Relaxed structures: amorphous Si81Mg19 oxynitride with 19% N

A learned potential made each cell by melting and quenching, and DFT then relaxed it at 0 K.

A cell of the glass, with its volume free (Mg7N12O51Si31), relaxed in r2SCAN+rVV10:
101
Lattice="10.8246 0 0 0 10.8246 0 0 0 10.8246" pbc="T T T"
Mg 0.982 1.19 0.044
O 4.023 4.635 0.073
O 2.617 0.107 0.158
Si 0.704 6.926 0.314
O 1.422 5.551 0.474
Si 6.373 6.859 0.532
Mg 2.268 3.96 0.911
O 4.975 10.063 1.018
N 6.439 5.205 1.136
O 0.771 2.641 1.249
Si 7.907 4.322 1.264
Si 3.403 10.282 1.392
Si 4.899 4.406 1.532
Si 7.774 1.254 1.595
O 6.671 8.064 1.591
O 7.315 2.832 1.672
O 0.479 7.799 1.666
O 2.945 8.774 1.809
N 4.265 2.912 1.944
Si 6.059 9.489 2.061
O 7.024 10.787 2.339
O 9.12 1.234 2.506
O 8.822 4.988 2.472
O 4.354 5.416 2.722
Si 1.669 8.238 2.657
Si 0.644 2.837 2.835
N 3.263 0.405 2.853
O 1.671 4.124 2.981
Si 4.04 1.899 3.238
O 2.108 6.829 3.356
O 1.058 9.579 3.377
O 0.955 1.409 3.553
O 5.5 9.227 3.596
Si 1.907 0.063 3.853
N 10.166 3.22 3.89
O 5.496 1.503 4.006
Si 9.098 1.887 4.005
Si 9.529 4.819 3.951
Si 1.664 5.437 4
Si 4.479 5.371 4.342
O 0.073 5.646 4.294
O 7.711 2.649 4.357
O 3.272 2.444 4.638
O 5.039 6.829 4.736
O 5.548 4.169 4.781
Si 4.576 8.39 4.754
O 3.032 8.685 4.762
Si 6.219 2.702 4.897
Mg 6.365 10.591 4.961
O 9.486 0.853 5.127
N 2.951 5.003 5.132
O 8.468 5.161 5.157
O 1.921 0.206 5.448
Mg 0.502 1.541 5.603
Si 3.004 3.437 5.921
N 5.237 9.15 6.111
O 7.736 9.702 6.198
O 6.231 1.941 6.342
O 9.752 6.992 6.299
Mg 1.926 9.293 6.269
Si 8.473 6.052 6.537
O 1.545 3.101 6.628
O 10.813 9.429 6.705
Si 6.711 8.689 6.947
Mg 9.347 10.779 6.871
N 7.108 7.027 7.045
O 4.119 3.182 7.105
Si 10.48 7.998 7.316
O 10.654 1.458 7.413
Si 5.069 1.892 7.552
O 1.102 7.3 7.614
Si 4.552 9.68 7.649
N 4.223 0.494 7.686
Si 0.74 2.584 8.081
N 8.398 5.211 8.063
N 3.033 9.054 8.116
O 5.973 9.14 8.381
O 9.442 8.218 8.548
O 8.257 0.123 8.603
Si 7.022 6.149 8.554
O 8.434 2.665 8.662
O 10.717 3.841 8.732
Si 2.272 7.67 8.717
O 5.995 1.989 8.918
O 5.612 5.385 8.854
O 3.168 6.304 8.852
Mg 2.719 0.226 9.017
Si 9.132 4.048 9.084
Si 7.506 1.505 9.235
O 1.76 1.994 9.183
Si 4.357 5.832 9.809
N 7.415 6.979 9.999
Si 8.918 7.765 10.02
O 10.538 0.081 10.098
O 1.498 7.936 10.106
Si 9.008 10.601 10.109
O 9.999 6.749 10.603
O 8.755 4.244 10.684
N 7.932 0.95 10.796
O 4.86 7.047 10.772
O 8.685 9.169 10.788

A cell of the glass, with its volume free (Mg8N12O52Si31), relaxed in r2SCAN+rVV10:
103
Lattice="10.9789 0 0 0 10.9789 0 0 0 10.9789" pbc="T T T"
Si 1.572 1.035 0.138
Si 2.682 3.769 0.06
O 10.953 0.949 0.279
Si 10.908 4.937 0.335
O 1.548 4.862 0.376
Mg 10.856 8.143 0.365
O 1.989 8.236 0.364
O 6.398 2.553 0.712
Si 6.941 0.951 0.757
O 8.521 1.02 0.885
O 10.497 6.346 1.025
O 10.429 3.648 1.216
Si 3.503 8.019 1.185
N 5.368 5.023 1.347
O 3.385 3.21 1.427
Si 9.94 0.654 1.495
O 3.898 9.495 1.587
O 2.053 1.017 1.708
Si 6.245 3.669 1.935
O 10.034 10.002 1.855
O 6.366 0.059 1.969
O 7.767 3.978 2.381
Si 2.554 2.313 2.525
N 3.561 6.957 2.488
Si 10.719 3.156 2.745
Si 4.85 6.018 2.675
N 10.14 1.581 2.944
Mg 10.564 6.331 3.049
N 1.372 3.317 3.185
O 5.604 3.052 3.268
O 7.994 9.198 3.347
Mg 3.715 10.269 3.333
O 8.629 6.319 3.43
Si 9.679 9.38 3.382
Si 6.877 10.572 3.487
Si 8.393 4.759 3.641
O 10.667 8.164 3.611
O 3.525 1.683 3.684
O 9.967 4.251 3.681
O 6.055 5.855 3.658
O 1.247 5.967 3.949
N 7.672 0.88 4.198
Mg 7.208 7.33 4.248
Si 1.877 4.555 4.316
N 5.517 10.009 4.315
Si 9.317 0.997 4.39
Si 4.473 2.86 4.392
O 3.535 4.23 4.372
O 9.978 10.484 4.515
O 2.263 9.928 4.6
Mg 1.38 7.938 4.972
O 7.897 4.349 5.161
O 5.53 7.423 5.474
O 1.28 4.071 5.748
Si 5.69 9.113 5.697
O 9.502 1.782 5.846
O 5.069 2.324 5.775
O 2.802 6.952 5.842
O 0.947 1.024 5.945
Mg 6.959 1.557 5.945
Si 1.652 10.496 5.989
O 8.281 6.787 6.131
O 7.287 9.11 6.114
Si 8.207 5.188 6.514
Si 4.173 7.282 6.483
N 0.787 9.246 6.679
N 4.548 8.936 6.927
O 2.899 0.066 7.05
Si 10.706 1.428 6.956
Si 8.005 8.092 7.142
Si 1.405 3.889 7.316
O 9.511 4.836 7.357
O 6.903 0.477 7.505
Mg 4.074 1.829 7.457
O 6.91 4.945 7.474
O 3.035 3.472 7.635
N 4.478 6.116 7.791
O 9.286 8.696 7.804
O 10.341 0.189 7.93
N 0.149 2.864 7.877
Si 10.723 9.514 7.982
Si 3.73 9.933 7.956
O 1.7 5.292 8.167
O 6.932 7.484 8.229
Si 6.11 6.096 8.299
Si 3.31 4.996 8.408
Si 9.831 3.792 8.615
O 4.619 0.042 8.744
Si 6.084 0.784 8.817
O 5.551 2.334 8.775
O 2.969 8.895 8.918
O 8.54 3.004 9.053
Mg 6.816 3.471 9.636
N 0.228 9.037 9.562
O 10.368 4.765 9.811
O 6.206 5.49 9.838
N 3.759 4.635 10.028
Si 1.818 9.232 9.997
O 6.646 0.374 10.276
O 2.2 10.787 10.346
O 2.036 2.419 10.382
Si 4.873 5.677 10.846
O 4.429 7.225 10.953

A cell of the glass, with its volume free (Mg7N12O51Si31), relaxed in r2SCAN+rVV10:
101
Lattice="11.1919 0 0 0 11.1919 0 0 0 11.1919" pbc="T T T"
O 8.298 9.05 0.044
O 3.859 8.265 0.149
O 4.522 5.64 0.27
Si 5.075 7.177 0.344
Mg 0.951 4.502 0.4
Si 0.686 10.721 0.649
O 1.664 9.413 0.716
Si 9.653 8.798 0.781
O 10.393 10.243 1.307
O 1.256 0.742 1.531
O 8.957 2.652 1.63
O 5.693 7.252 1.851
O 9.593 7.619 1.913
O 10.453 4.919 1.96
N 2.022 3.461 2.133
Mg 9.502 0.869 2.169
O 0.904 6.83 2.414
Si 10.52 6.471 2.542
Si 1.39 1.988 2.612
Si 9.797 3.476 2.693
N 3.391 5.99 2.906
O 10.995 2.263 2.974
Si 4.952 6.655 3.164
Si 2.86 4.322 3.287
O 8.66 0.142 3.63
Si 1.958 6.574 3.647
O 2.178 1.285 3.871
O 6.308 10.08 3.938
O 4.119 3.602 4.003
O 10.222 6.592 4.15
N 9.312 4.007 4.195
O 5.779 5.644 4.225
O 3.69 10.24 4.153
N 4.817 7.8 4.441
O 8.481 8.8 4.411
O 6.795 2.903 4.517
N 1.688 5.04 4.517
Si 7.832 10.317 4.461
Si 3.329 0.532 4.697
O 1.817 7.791 4.679
Si 5.012 9.437 4.654
O 4.755 1.29 4.768
Si 5.226 2.834 4.886
Si 9.53 7.784 5.093
Si 8.208 3.341 5.225
Mg 10.792 4.846 5.285
Si 5.129 6.487 5.507
O 8.956 2.038 5.935
O 8.606 6.797 6.012
N 10.686 8.593 5.969
O 3.79 5.846 6.098
Si 1.056 7.986 6.133
O 2.892 0.343 6.246
Si 2.303 5.197 6.188
N 7.724 10.777 6.199
O 5.281 9.557 6.283
O 5.129 3.289 6.448
O 7.841 4.244 6.56
O 6.042 6.692 6.827
N 1.196 6.376 6.866
O 2.007 9.07 6.895
Si 8.287 1.026 6.966
O 2.187 3.841 6.987
Si 6.592 9.865 7.195
O 10.552 4.542 7.274
Si 7.626 7.072 7.258
Mg 9.455 9.635 7.258
Si 2.174 10.594 7.337
O 7.002 1.741 7.648
O 0.816 0.143 7.691
Si 5.724 2.718 7.843
N 7.608 8.673 7.821
O 9.366 0.429 8.062
Si 7.875 4.486 8.18
Si 0.185 5.774 8.16
O 10.637 7.196 8.544
O 5.874 10.69 8.454
Si 4.525 0.347 8.577
N 7.862 6.103 8.6
O 3.211 10.648 8.634
N 4.455 1.961 8.668
Mg 2.86 3.442 8.722
Si 10.518 3.587 8.744
O 6.316 4.019 8.655
Si 10.902 0.4 8.859
O 11.074 2.09 8.9
Mg 5.605 5.943 8.857
O 10.532 9.741 8.873
O 8.898 3.497 8.954
O 3.721 5.484 8.987
Si 0.023 8.403 9.442
N 0.228 4.772 9.551
O 1.651 8.439 9.551
Mg 7.737 7.934 9.802
O 6.002 7.33 10.259
O 0.317 0.161 10.399
Si 3.232 5.357 10.518
O 2.586 3.905 10.633
Si 2.275 8.142 11.043
O 10.748 8.119 10.963
O 2.075 6.466 11.116

A cell of the glass, with its volume free (Mg7N12O51Si31), relaxed in r2SCAN+rVV10:
101
Lattice="10.9821 0 0 0 10.9821 0 0 0 10.9821" pbc="T T T"
N 7.156 2.691 0.02
N 1.67 7.468 0.673
Si 3.072 1.87 0.758
Mg 10.821 0.521 0.899
Si 0.29 6.521 0.966
O 9.937 7.471 1.009
Si 8.374 7.239 1.131
Si 2.181 9.117 1.092
O 0.974 10.103 1.236
Si 7.662 1.826 1.421
O 5.453 4.341 1.398
Si 5.475 10.849 1.368
O 7.851 5.721 1.477
N 3.955 0.589 1.599
O 9.241 1.327 1.591
O 5.335 9.305 1.923
N 6.873 0.457 2.017
N 2.746 2.725 2.182
Si 6.423 5.38 2.186
O 0.107 5.469 2.229
O 7.793 8.264 2.282
O 5.593 6.77 2.365
O 2.939 8.956 2.515
Si 6.188 8.246 2.668
O 7.59 2.758 2.792
Si 3.628 1.504 3.042
Mg 8.484 0.383 3.274
Mg 3.787 4.047 3.272
Si 10.259 5.452 3.639
O 6.667 4.909 3.739
O 9.441 6.762 3.845
O 1.81 6.95 3.763
O 2.74 0.518 3.945
Si 2.579 8.354 3.929
N 4.819 2.302 3.963
Si 7.744 3.723 4.027
O 9.288 4.166 3.99
O 9.633 9.973 4.131
Mg 8.595 8.33 4.261
O 6.44 8.519 4.276
O 3.957 7.993 4.713
O 1.655 9.326 4.834
O 0.323 5.21 4.92
N 3.127 4.914 4.989
Si 1.822 5.926 5.023
Si 2.017 10.868 5.195
O 8.818 0.942 5.299
N 0.577 0.703 5.547
Si 5.478 2.215 5.462
O 7.278 2.85 5.456
Si 5.352 8.098 5.467
Si 10.079 10.794 5.476
O 5.909 6.706 6.079
O 5.623 0.804 6.27
O 8.199 7.865 6.27
Si 8.664 2.129 6.446
Si 3.317 3.999 6.386
O 8.241 5.194 6.449
O 1.635 6.854 6.371
O 3.108 10.864 6.386
O 2.013 2.983 6.451
O 4.754 3.22 6.492
Mg 10.128 4.805 6.548
N 10.163 2.847 6.586
O 5.301 9.267 6.553
Si 0.678 2.049 6.659
Si 7.369 6.46 6.767
N 9.831 10.033 6.931
Si 4.602 10.689 6.937
Si 9.233 8.579 7.341
O 10.303 7.399 7.64
O 3.436 4.946 7.716
Si 0.851 6.86 7.765
O 8.187 1.654 7.931
O 1.037 1.353 8.117
O 0.521 5.268 8.099
O 7.213 6.659 8.378
O 4.408 10.704 8.528
Mg 9.088 10.947 8.581
O 8.284 8.988 8.687
O 1.645 7.66 8.879
Si 3.698 4.959 9.306
Si 7.099 7.971 9.309
O 5.614 8.544 9.283
Si 0.532 1.7 9.607
Si 0.682 4.526 9.622
Mg 8.735 2.671 9.664
N 10.726 3.178 9.716
O 5.193 4.419 9.713
Si 4.654 9.763 9.831
O 2.294 4.298 9.889
O 3.706 6.468 9.9
O 10.273 0.65 9.967
Si 2.592 7.589 10.21
O 0.104 5.667 10.594
N 3.263 9.117 10.626
O 5.63 10.66 10.736
O 1.703 1.491 10.798
O 4.268 2.469 10.8
O 7.566 7.658 10.797
Si 5.6 3.397 10.944
